Relaxed surfaces of CaCoN (P42/mmc)

Miller indices refer to the conventional cell with roughly a = 3.6 Å, c = 7.0 Å. A slab's termination, or an adsorbate's site, needn't be the most stable one. Unless it was free, the lattice is the bulk crystal's, which may come from another functional.

A (100) slab (12 Ca, 12 Co and 12 N atoms, net moment 2 μB), relaxed in r2SCAN with the first 12 atoms held:
36
Lattice="7.1063 0 0 0 7.0742 0 0 0 23.9029" pbc="T T F"
N 1.777 0 11.063
N 5.33 0 11.063
Ca 0 1.769 11.063
Ca 3.553 1.769 11.063
Ca 0 5.306 11.063
Ca 3.553 5.306 11.063
Co 1.777 0 12.84
Co 5.33 0 12.84
N 0 3.537 12.84
Co 1.777 3.537 12.84
N 3.553 3.537 12.84
Co 5.33 3.537 12.84
N 5.333 0 7.523
Ca 0.019 1.619 7.517
Ca 3.554 1.622 7.496
Ca 3.554 5.448 7.494
Ca 0.019 5.452 7.513
N 1.786 7.072 7.537
N 0 3.539 9.136
Co 1.778 3.537 9.149
Co 5.332 3.538 9.14
N 3.56 3.535 9.171
Co 1.783 7.071 9.297
Co 5.332 7.071 9.289
Ca 3.586 1.715 14.25
Ca 0.006 1.672 14.598
N 5.349 6.945 14.639
N 1.757 6.958 14.64
Ca 3.562 5.272 14.671
Ca 0.017 5.202 14.922
Co 4.816 0.541 16.229
Co 2.387 0.584 16.196
N 0.011 3.226 16.487
Co 5.348 2.864 16.641
N 3.541 2.013 16.703
Co 1.747 2.848 16.661
